Relaxed structures from a DFT study of these cases:
- an O vacancy with added H and F near the interface of amorphous HfO2 on amorphous InGa3Zn2O8
- an O vacancy near the interface of amorphous HfO2 on amorphous InGa3Zn2O8

They can include metastable forms and reference structures, such as a clean host or a free molecule. Learned potentials proposed many of the starting structures, and made any amorphous part.

A periodic cell (FGa30HHf40In10O159Zn20, charge +2), relaxed in r2SCAN:
261
Lattice="11 0 0 0 11 0 0 0 25.96" pbc="T T T"
O 6.335 8.341 -0.001
Ga 0.858 4.831 0.227
O 0.625 1.311 0.344
Ga 1.826 9.319 0.541
O 4.528 5.712 0.718
O 4.281 10.973 0.667
O 0.603 7.971 0.79
O 3.475 8.433 0.91
Zn 4.768 1.874 0.992
O 10.263 5.804 0.97
In 9.725 2.423 1.076
O 7.67 9.949 1.343
Zn 7.268 0.843 1.723
O 1.836 5.489 1.709
O 7.185 5.851 1.708
Zn 7.089 7.951 1.798
In 9.77 9.822 1.832
O 1.023 10.335 1.907
Ga 1.394 1.276 2.094
Zn 5.729 4.554 2.097
Ga 4.5 9.749 2.095
O 3.149 2.008 2.168
O 6.216 2.596 2.151
Ga 0.506 6.76 2.288
O 9.064 7.778 2.312
O 0.591 3.023 2.352
O 9.331 0.854 2.469
O 8.892 3.699 2.545
Ga 8.898 5.579 2.521
In 3.465 6.755 2.456
Zn 2.64 3.819 2.701
O 5.235 8.054 2.862
O 5.756 0.032 2.987
O 1.696 7.845 3.184
O 4.247 4.89 3.376
O 3.329 10.14 3.469
Zn 7.569 2.829 3.626
O 10.581 5.781 3.575
Zn 4.047 0.985 3.681
Ga 1.483 9.658 3.71
Ga 0.169 4.048 3.864
O 1.154 0.735 4.032
O 10.31 9.627 3.988
O 8.156 6.048 4.271
In 10.072 0.78 4.494
In 9.084 7.924 4.478
Ga 6.742 10.612 4.457
O 1.897 4.259 4.563
Ga 5.471 7.851 4.707
O 7.117 8.854 4.688
O 8.003 0.95 4.922
O 3.47 6.893 4.87
O 10.221 2.939 4.99
O 6.611 3.534 5.091
Ga 3.464 5.043 5.152
O 3.673 1.915 5.26
Ga 7.205 5.174 5.527
O 1.637 9.383 5.599
O 5.874 6.404 5.725
O 5.861 0.195 5.972
In 1.907 1.135 5.983
Zn 5.054 2.869 6.115
Ga 2.773 8.064 6.076
O 4.589 8.668 6.357
O 9.746 7.88 6.459
O 10.792 0.288 6.56
Ga 7.417 1.082 6.739
Zn 0.02 9.297 6.695
Ga 10.454 3.367 6.751
O 4.084 4.497 6.828
Ga 4.75 10.351 7.129
O 1.071 2.615 7.223
O 10.481 5.118 7.232
O 7.888 5.201 7.273
O 3.051 0.006 7.444
Zn 5.644 7.197 7.424
O 6.276 2.304 7.546
O 9.078 2.3 7.52
Ga 9.075 6.619 7.618
O 2.053 7.485 7.679
O 8.268 10.727 7.769
Zn 0.918 5.941 8.031
Ga 9.866 0.621 8.166
O 7.377 7.628 8.255
In 7.698 3.58 8.6
Ga 4.203 4.628 8.731
O 0.431 9.776 8.692
O 5.76 10.393 8.658
Zn 1.755 2.496 8.922
O 4.537 6.591 8.916
Ga 7.434 9.399 8.88
Ga 2.226 10.283 8.928
Zn 5.45 1.471 9.15
O 3.733 2.853 9.164
O 10.203 6.879 9.186
O 2.301 5.433 9.395
Ga 2.834 7.375 9.425
O 3.487 9.142 9.64
O 6.029 4.553 9.65
O 1.987 0.725 10.024
O 9.848 0.965 9.993
O 7.171 2.001 9.986
Ga 10.735 8.635 10.019
O 8.954 9.271 10.132
In 6.303 6.601 10.227
O 8.861 4.15 10.425
O 6.412 8.805 10.527
O 0.929 3.04 10.595
O 1.37 7.801 10.646
Ga 9.555 5.86 10.652
Ga 4.872 9.901 10.74
O 4.831 0.741 10.83
Zn 0.409 0.394 11.033
Ga 8.261 0.931 10.987
Ga 1.631 4.682 10.988
In 3.286 2.044 11.163
O 8.14 6.816 11.207
Zn 7.089 3.501 11.34
O 3.302 4.122 11.626
O 0.055 5.408 11.63
Ga 7.974 8.758 11.695
O 5.103 6.69 11.924
O 0.079 9.591 11.876
In 10.153 3.134 12.036
O 7.702 10.654 12.174
O 8.162 2.16 12.454
O 4.591 9.473 12.498
Ga 3.976 5.478 12.582
Ga 1.177 8.116 12.551
O 10.918 1.229 12.696
F 5.952 4.112 12.773
O 2.312 6.463 12.943
O 2.946 1.264 13.103
Zn 5.739 8.036 13.222
O 1.068 3.646 13.327
O 10.649 7.405 13.416
O 7.645 8.223 13.421
Zn 10.246 10.438 13.429
H 3.796 1.533 13.526
O 9.513 4.407 13.641
Hf 0.266 5.51 13.829
Hf 7.202 0.774 13.996
Zn 3.705 10.005 14.012
Hf 1.226 1.896 14.238
O 2.043 8.716 14.201
O 5.361 1.958 14.34
O 4.296 5.342 14.423
Zn 8.925 7.363 14.583
O 8.768 10.664 14.673
Hf 5.637 3.938 14.912
Hf 3.142 7.059 14.899
O 4.859 8.154 14.974
O 0.427 0.008 15.105
O 7.999 2.111 15.32
O 10.558 2.401 15.305
O 5.993 10.688 15.308
O 1.653 5.702 15.356
O 7.189 4.952 15.543
O 10.078 5.859 15.581
O 2.541 2.422 15.661
Hf 9.145 3.953 15.657
O 3.193 10.729 15.674
Hf 9.63 0.837 16.093
Hf 4.569 1.162 16.175
O 7.887 7.741 16.264
Hf 1.395 9.612 16.308
Hf 6.165 8.936 16.515
O 4.977 3.317 16.629
O 2.595 7.782 16.707
O 10.923 8.082 16.674
O 0.112 4.029 17.05
Hf 0.66 6.183 17.058
Hf 1.937 3.106 17.434
O 10.323 10.409 17.446
O 8.604 4.422 17.541
O 5.424 7.213 17.456
O 5.941 1.136 17.639
Hf 7.063 5.85 17.568
Hf 9.192 8.546 17.776
O 7.613 9.852 17.781
O 9.378 1.822 17.872
O 3.478 1.837 18.038
O 2.265 5.009 18.049
O 2.159 10.106 18.008
O 5.038 9.658 18.095
Hf 3.676 8.099 18.51
O 0.935 1.768 18.559
O 8.271 6.949 18.728
Hf 5.348 2.844 18.75
Hf 10.043 3.643 18.838
O 6.092 4.707 18.794
O 10.749 5.798 18.876
O 1.662 7.595 19.096
Hf 10.135 0.451 19.238
Hf 6.459 10.962 19.291
Hf 2.725 0.474 19.439
O 10.157 8.528 19.553
O 6.969 2.106 19.792
O 3.856 6.494 19.762
Hf 1.751 5.705 19.964
O 4.693 0.935 20.069
O 8.423 10.8 20.13
O 0.748 3.914 20.224
O 8.81 4.535 20.15
O 3.284 9.467 20.168
O 0.796 10.86 20.277
O 4.382 3.504 20.433
O 9.85 2.117 20.452
Hf 9.463 6.48 20.451
Hf 0.956 8.826 20.61
O 6.193 9.762 20.997
O 2.409 1.733 21.116
Hf 7.677 3.245 21.298
Hf 4.648 5.358 21.316
O 0.38 6.81 21.301
O 8.103 7.693 21.332
Hf 0.562 2.33 21.522
O 6.626 4.926 21.806
O 2.598 5.561 21.794
Hf 8.162 9.635 21.845
Hf 4.4 9.067 21.915
Hf 4.264 2.032 22.013
O 10.313 9.482 21.982
O 5.311 7.198 22.077
O 2.298 8.428 22.198
O 9.109 5.625 22.4
O 6.263 2.162 22.509
O 4.22 10.989 22.538
O 4.239 3.987 22.933
Hf 7.256 6.658 22.924
O 8.716 2.813 22.977
O 0.469 3.508 23.107
Hf 1.613 6.765 23.138
O 0.458 0.946 23.206
O 7.281 8.671 23.52
O 8.703 10.765 23.529
Hf 10.702 10.17 23.798
Hf 9.633 4.409 23.919
O 3.176 1.732 24.041
O 0.299 8.194 23.991
O 4.31 8.94 24.041
Hf 7.122 2.174 24.421
O 5.823 5.931 24.446
O 3.123 6.36 24.408
O 0.31 5.786 24.545
Hf 1.266 2.201 24.648
Hf 3.916 10.878 24.577
O 6.073 0.292 24.684
O 8.535 6.446 24.68
Hf 4.144 4.462 24.847
O 1.912 10.262 24.938
O 8.033 3.882 25.119
Hf 7.505 9.954 25.173
Hf 4.668 7.443 25.348
O 5.427 2.977 25.409
Hf 10.178 7.35 25.434
O 10.676 3.485 25.522
O 2.325 3.826 25.499
O 9.616 9.404 25.558
Zn 7.199 5.462 25.812
O 8.212 1.231 25.895

A periodic cell (FGa30HHf40In10O159Zn20, charge +2), relaxed in r2SCAN:
261
Lattice="11 0 0 0 11 0 0 0 25.96" pbc="T T T"
O 6.341 8.329 0.003
Ga 0.865 4.822 0.231
O 0.631 1.305 0.34
Ga 1.831 9.314 0.538
O 4.531 5.706 0.722
O 4.279 10.972 0.668
O 0.616 7.959 0.782
O 3.481 8.43 0.909
Zn 4.771 1.872 0.992
O 10.267 5.797 0.97
In 9.725 2.423 1.072
O 7.672 9.944 1.346
Zn 7.269 0.84 1.72
O 1.84 5.486 1.712
O 7.191 5.85 1.708
Zn 7.096 7.948 1.803
In 9.775 9.823 1.828
O 1.028 10.331 1.904
Ga 1.399 1.274 2.09
O 6.218 2.6 2.148
Zn 5.728 4.557 2.098
Ga 4.503 9.748 2.094
O 3.154 2.008 2.17
O 0.596 3.023 2.346
Ga 0.508 6.759 2.285
O 9.076 7.778 2.308
O 9.336 0.853 2.464
O 8.899 3.697 2.55
Ga 8.904 5.577 2.52
In 3.466 6.758 2.455
Zn 2.648 3.819 2.706
O 5.238 8.055 2.863
O 5.758 0.035 2.985
O 1.696 7.845 3.182
O 4.248 4.901 3.383
O 3.334 10.136 3.471
Zn 7.569 2.827 3.623
O 10.585 5.78 3.575
Zn 4.045 0.982 3.683
Ga 1.486 9.658 3.71
Ga 0.175 4.048 3.856
O 1.16 0.736 4.027
O 10.316 9.632 3.984
O 8.159 6.061 4.265
In 10.076 0.786 4.487
In 9.092 7.932 4.474
Ga 6.748 10.619 4.453
O 1.9 4.258 4.567
Ga 5.472 7.863 4.708
O 7.122 8.861 4.686
O 8.003 0.968 4.909
O 3.463 6.906 4.882
O 10.241 2.941 4.992
O 6.607 3.55 5.08
Ga 3.458 5.059 5.157
O 3.671 1.91 5.265
Ga 7.205 5.187 5.516
O 1.644 9.393 5.603
O 5.869 6.41 5.72
O 5.866 0.203 5.967
In 1.904 1.132 5.988
Zn 5.045 2.888 6.101
Ga 2.78 8.078 6.093
O 4.597 8.681 6.363
O 10.794 0.29 6.545
O 9.751 7.892 6.456
Ga 7.414 1.107 6.728
Ga 10.473 3.38 6.75
Zn 0.031 9.302 6.702
O 4.074 4.51 6.836
Ga 4.756 10.368 7.128
O 1.069 2.599 7.248
O 10.496 5.129 7.241
O 7.894 5.223 7.26
Zn 5.643 7.2 7.421
O 3.058 0.013 7.457
O 6.267 2.329 7.527
O 9.078 2.317 7.496
Ga 9.081 6.636 7.617
O 2.067 7.507 7.705
O 8.267 10.749 7.751
Ga 9.872 0.642 8.141
Zn 0.921 5.967 8.052
O 7.37 7.642 8.249
In 7.702 3.599 8.571
Ga 4.19 4.64 8.738
O 0.455 9.785 8.686
O 5.756 10.421 8.665
Zn 1.76 2.496 8.948
O 4.541 6.604 8.923
Ga 7.434 9.419 8.857
Ga 2.241 10.291 8.946
Zn 5.428 1.506 9.143
O 3.737 2.864 9.187
O 10.216 6.897 9.181
O 2.312 5.452 9.414
Ga 2.841 7.395 9.457
O 6.036 4.564 9.659
O 3.504 9.161 9.685
O 7.18 2.001 9.927
O 9.886 0.979 9.963
Ga 10.745 8.665 10.021
O 2.01 0.728 10.052
O 8.954 9.272 10.082
In 6.292 6.622 10.228
O 8.869 4.165 10.392
O 6.428 8.836 10.527
O 0.936 3.051 10.617
Ga 9.566 5.869 10.638
O 1.379 7.844 10.673
Ga 4.894 9.938 10.757
O 4.869 0.786 10.865
Ga 8.287 0.965 10.926
Ga 1.645 4.696 11.007
Zn 0.433 0.415 11.058
In 3.29 2.052 11.214
O 8.141 6.817 11.192
Zn 7.061 3.528 11.288
O 0.068 5.437 11.616
O 3.302 4.125 11.655
Ga 7.998 8.734 11.653
O 5.107 6.719 11.938
O 0.005 9.608 11.864
In 10.128 3.166 12.025
O 7.905 10.663 12.179
O 8.11 2.182 12.388
Ga 4.017 5.465 12.611
Ga 1.147 8.165 12.58
O 4.743 9.589 12.552
O 10.824 1.229 12.695
F 5.918 4.083 12.756
O 2.324 6.458 12.947
O 2.797 1.249 13.111
Zn 5.782 8.049 13.242
Zn 9.822 10.55 13.173
O 0.988 3.642 13.343
O 10.642 7.421 13.421
O 7.696 8.271 13.409
H 3.642 1.501 13.575
O 9.458 4.496 13.566
Hf 0.264 5.529 13.816
Hf 7.038 0.911 13.944
Zn 3.723 9.972 14.034
O 2.062 8.716 14.197
Hf 1.116 1.894 14.271
O 5.133 1.901 14.28
O 4.342 5.33 14.438
Zn 8.934 7.365 14.587
O 8.638 10.916 14.719
Hf 5.722 3.859 14.917
Hf 3.169 7.021 14.894
O 7.529 2.541 15.038
O 4.871 8.176 14.975
O 0.439 0.062 15.227
O 10.305 2.386 15.227
O 1.652 5.698 15.341
O 5.982 10.738 15.329
Hf 9.012 4.012 15.556
O 7.128 5.119 15.559
O 10.071 5.844 15.569
O 2.424 2.398 15.696
O 3.185 10.699 15.693
Hf 9.713 0.735 16.166
Hf 4.53 1.142 16.193
O 7.907 7.792 16.254
Hf 1.419 9.59 16.327
Hf 6.184 8.97 16.516
O 4.958 3.285 16.612
O 2.614 7.761 16.703
O 10.93 8.056 16.678
O 0.133 3.981 17.043
Hf 0.658 6.148 17.043
Hf 1.933 3.094 17.486
O 8.579 4.385 17.494
O 5.438 7.247 17.466
O 10.395 10.355 17.517
O 5.95 1.139 17.643
Hf 7.033 5.864 17.567
Hf 9.207 8.522 17.792
O 7.654 9.872 17.785
O 9.347 1.761 17.876
O 2.271 5.023 18.039
O 2.21 10.056 18.027
O 3.477 1.807 18.052
O 5.06 9.677 18.105
Hf 3.678 8.113 18.509
O 0.918 1.722 18.566
Hf 5.35 2.835 18.745
O 8.273 6.937 18.722
Hf 10.015 3.62 18.789
O 6.069 4.704 18.78
O 10.742 5.784 18.858
O 1.666 7.595 19.111
Hf 10.14 0.431 19.288
Hf 6.467 10.967 19.297
Hf 2.737 0.444 19.459
O 10.151 8.497 19.582
O 6.974 2.11 19.796
O 3.86 6.495 19.757
Hf 1.755 5.702 19.952
O 4.703 0.927 20.081
O 8.803 4.52 20.117
O 0.764 3.894 20.175
O 3.306 9.458 20.186
O 8.42 10.797 20.16
O 0.811 10.829 20.292
O 4.375 3.493 20.427
Hf 9.464 6.458 20.444
O 9.852 2.117 20.456
Hf 0.954 8.802 20.629
O 6.198 9.748 21.003
O 2.412 1.721 21.12
Hf 7.694 3.24 21.302
Hf 4.648 5.349 21.3
O 0.377 6.782 21.306
O 8.107 7.672 21.338
Hf 0.574 2.349 21.512
O 6.624 4.913 21.796
O 2.601 5.545 21.784
Hf 4.413 9.055 21.923
Hf 8.16 9.615 21.857
Hf 4.272 2.025 22.012
O 10.312 9.474 21.989
O 5.315 7.181 22.082
O 2.304 8.407 22.204
O 9.101 5.585 22.384
O 6.271 2.155 22.509
O 4.226 10.98 22.541
O 4.244 3.98 22.928
Hf 7.255 6.637 22.92
O 8.72 2.8 22.989
O 0.478 3.516 23.099
Hf 1.617 6.744 23.138
O 0.453 0.947 23.201
O 7.282 8.651 23.528
O 8.703 10.752 23.536
Hf 10.706 10.167 23.8
Hf 9.632 4.404 23.927
O 3.179 1.727 24.041
O 0.302 8.184 23.988
O 4.314 8.933 24.048
Hf 7.128 2.163 24.422
O 5.83 5.918 24.45
O 3.131 6.348 24.405
O 0.315 5.777 24.549
Hf 1.269 2.194 24.643
Hf 3.919 10.872 24.577
O 6.077 0.281 24.686
O 8.549 6.422 24.668
Hf 4.148 4.451 24.841
O 1.913 10.257 24.934
O 8.039 3.868 25.134
Hf 7.507 9.943 25.176
Hf 4.674 7.432 25.35
O 5.431 2.967 25.407
Hf 10.184 7.344 25.432
O 10.684 3.476 25.519
O 2.329 3.819 25.498
O 9.621 9.396 25.561
Zn 7.207 5.454 25.815
O 8.216 1.22 25.897

A periodic cell (FGa30HHf40In10O159Zn20, charge +1, net moment 1 μB), relaxed in r2SCAN:
261
Lattice="11 0 0 0 11 0 0 0 25.96" pbc="T T T"
O 6.292 8.393 0.028
Ga 0.856 4.831 0.226
O 0.619 1.313 0.355
Ga 1.82 9.336 0.551
O 4.508 5.737 0.745
O 4.269 10.982 0.661
O 0.596 7.988 0.787
O 3.462 8.455 0.924
Zn 4.765 1.883 0.988
O 10.267 5.816 0.963
In 9.71 2.436 1.079
O 7.698 9.956 1.355
Zn 7.275 0.857 1.726
O 1.838 5.5 1.702
O 7.194 5.881 1.717
Zn 7.101 7.976 1.804
In 9.791 9.838 1.842
O 1.033 10.35 1.923
Ga 1.403 1.296 2.1
O 6.221 2.618 2.147
Zn 5.734 4.575 2.096
Ga 4.506 9.768 2.093
O 3.158 2.025 2.165
Ga 0.518 6.779 2.28
O 9.086 7.797 2.324
O 0.592 3.038 2.353
O 9.344 0.875 2.476
O 8.896 3.722 2.549
Ga 8.913 5.604 2.529
In 3.473 6.763 2.482
Zn 2.66 3.837 2.698
O 5.244 8.078 2.86
O 5.777 0.058 2.975
O 1.712 7.864 3.174
O 4.267 4.892 3.38
O 3.353 10.175 3.475
Zn 7.566 2.867 3.627
O 10.605 5.798 3.569
Zn 4.075 1.021 3.689
Ga 1.514 9.676 3.729
Ga 0.197 4.073 3.865
O 1.198 0.77 4.035
O 10.333 9.665 4.003
O 8.191 6.075 4.277
Ga 6.776 10.657 4.444
In 10.121 0.827 4.506
In 9.098 7.961 4.485
O 1.925 4.265 4.56
Ga 5.486 7.879 4.702
O 7.136 8.894 4.677
O 8.059 0.971 4.935
O 3.499 6.883 4.862
O 10.263 2.988 5.021
O 6.64 3.578 5.099
O 3.733 2.006 5.244
Ga 3.499 5.031 5.166
Ga 7.254 5.207 5.551
O 1.659 9.351 5.599
O 5.939 6.455 5.732
O 5.899 0.261 5.948
In 1.961 1.24 5.982
Ga 2.782 8.028 6.091
Zn 5.125 2.894 6.172
O 4.601 8.692 6.314
O 9.765 7.936 6.456
O 10.894 0.384 6.553
Zn 0.037 9.371 6.669
Ga 7.504 1.054 6.761
Ga 10.54 3.424 6.778
O 4.149 4.54 6.841
Ga 4.786 10.37 7.086
O 1.176 2.719 7.245
O 7.994 5.213 7.27
O 10.607 5.167 7.293
O 3.106 0.066 7.39
Zn 5.719 7.291 7.408
O 6.42 2.325 7.561
O 9.224 2.347 7.601
Ga 9.204 6.616 7.604
O 2.104 7.416 7.685
O 8.441 10.792 7.798
Ga 10.048 0.675 8.255
Zn 0.999 5.895 8.29
O 7.449 7.656 8.287
O 5.912 10.376 8.513
In 7.818 3.588 8.638
O 0.441 9.893 8.646
Ga 4.297 4.715 8.767
Zn 1.933 2.693 8.919
O 4.667 6.664 8.909
Ga 7.537 9.454 8.851
Ga 2.272 10.403 8.902
Zn 5.548 1.466 9.095
O 3.906 2.925 9.126
O 10.271 6.923 9.189
Ga 2.916 7.428 9.411
O 3.541 9.187 9.486
O 2.494 5.521 9.595
O 6.173 4.621 9.655
O 1.912 0.847 9.928
Ga 10.797 8.733 9.991
O 10.019 1.171 10.116
O 7.219 1.992 10.095
O 9.023 9.352 10.083
In 6.455 6.718 10.173
O 8.944 4.157 10.432
O 4.64 0.62 10.495
Ga 9.623 5.898 10.649
O 1.407 7.885 10.571
O 6.512 8.954 10.572
O 1.403 3.258 10.684
Ga 4.86 9.852 10.731
Ga 8.407 1.028 11.075
In 3.368 2.061 11.15
O 8.261 6.911 11.217
Zn 0.608 0.428 11.255
Zn 6.949 3.582 11.343
Ga 2.054 4.929 11.423
O 0.083 5.341 11.589
In 10.549 3.19 11.716
O 3.724 4.048 11.739
Ga 8.093 8.85 11.699
O 0.122 9.626 11.846
O 5.339 6.607 11.928
O 4.32 9.19 12.343
O 8.336 10.718 12.32
Ga 1.144 8.091 12.481
O 7.922 2.309 12.61
Ga 5.072 4.957 12.563
F 5.855 0.489 12.779
O 2.74 0.996 12.822
O 10.926 1.412 12.834
O 2.129 6.367 12.767
H 8.55 2.902 13.105
Zn 5.71 8.087 13.196
O 1.291 3.748 13.287
O 10.579 7.392 13.333
O 7.606 8.349 13.39
Zn 10.098 10.489 13.387
O 9.612 4.1 13.559
Zn 3.448 10.301 13.552
Hf 0.168 5.475 13.772
Hf 1.643 2.014 14.127
O 2.091 8.616 14.074
Hf 7.183 0.732 14.218
O 4.285 5.214 14.244
Zn 8.986 7.598 14.542
Hf 3.138 6.904 14.644
O 8.688 10.611 14.927
O 6.864 4.526 14.981
O 4.922 7.845 14.964
O 0.225 10.548 15
O 5.572 1.877 15.081
O 8.483 2.112 15.278
O 1.569 5.704 15.262
O 6.014 10.42 15.346
Hf 5.035 3.75 15.419
O 2.981 10.857 15.356
O 3.002 2.915 15.487
Hf 8.693 4.125 15.5
O 9.934 5.844 15.453
O 0.574 1.916 15.829
Hf 9.864 0.796 16.095
Hf 1.46 9.427 16.081
O 7.967 7.755 16.209
Hf 4.609 0.493 16.402
Hf 6.167 8.669 16.426
O 2.647 7.672 16.557
O 10.881 8.044 16.692
O 10.898 4.027 16.975
Hf 0.523 6.096 16.967
Hf 1.757 2.971 17.196
O 5.276 4.095 17.308
O 8.253 4.413 17.465
O 4.72 9.733 17.577
O 10.002 10.38 17.571
O 5.418 7.171 17.654
O 5.981 1.173 17.759
Hf 9.087 8.501 17.812
O 2.089 10.113 17.829
O 3.451 1.794 17.869
O 9.438 1.847 17.877
O 2.078 4.866 17.953
O 7.348 9.608 17.997
Hf 6.738 5.642 18.119
Hf 3.556 8.08 18.411
O 0.975 1.743 18.644
Hf 9.929 3.676 18.783
O 10.635 5.792 18.819
O 8.117 6.907 18.811
Hf 5.211 2.763 18.931
O 1.605 7.56 19.028
Hf 2.616 0.459 19.348
Hf 10.104 0.496 19.262
Hf 6.515 10.991 19.364
O 10.077 8.402 19.594
O 6.036 4.703 19.662
O 3.764 6.415 19.671
O 6.907 2.095 19.897
Hf 1.726 5.654 19.883
O 4.605 0.919 20.025
O 3.318 9.432 20.041
O 8.681 4.549 20.09
O 0.618 3.945 20.226
O 0.761 10.739 20.187
O 8.414 10.817 20.181
O 9.789 2.15 20.472
O 4.08 3.416 20.479
Hf 9.424 6.465 20.453
Hf 0.877 8.75 20.571
O 6.166 9.759 21.001
O 2.301 1.609 21.145
Hf 4.649 5.304 21.266
O 0.356 6.757 21.279
Hf 7.601 3.31 21.354
O 8.08 7.672 21.391
Hf 0.514 2.382 21.507
O 2.573 5.544 21.737
Hf 4.351 9.036 21.864
Hf 8.137 9.615 21.878
O 5.272 7.173 22.016
O 10.281 9.462 21.979
Hf 4.148 1.999 22.054
O 6.563 4.883 22.106
O 2.279 8.401 22.123
O 9.076 5.564 22.382
O 6.173 2.155 22.526
O 4.174 10.947 22.523
O 4.173 3.976 22.946
O 8.652 2.809 23.005
Hf 7.221 6.65 22.96
O 0.438 3.516 23.12
Hf 1.611 6.731 23.093
O 0.402 0.956 23.218
O 7.235 8.685 23.549
O 8.692 10.754 23.536
Hf 10.693 10.162 23.788
Hf 9.603 4.404 23.936
O 3.143 1.699 24.033
O 0.31 8.183 23.967
O 4.278 8.912 24.014
Hf 7.072 2.185 24.423
O 3.106 6.363 24.4
O 0.305 5.778 24.533
O 5.799 5.972 24.501
Hf 1.238 2.191 24.647
Hf 3.905 10.844 24.564
O 6.05 0.291 24.678
O 8.538 6.44 24.676
Hf 4.12 4.488 24.839
O 1.895 10.258 24.936
O 8.021 3.874 25.163
Hf 7.499 9.973 25.186
O 5.397 2.994 25.413
Hf 10.193 7.353 25.416
Hf 4.642 7.463 25.373
O 10.667 3.484 25.529
O 2.314 3.817 25.493
O 9.619 9.4 25.547
Zn 7.196 5.466 25.828
O 8.181 1.226 25.89
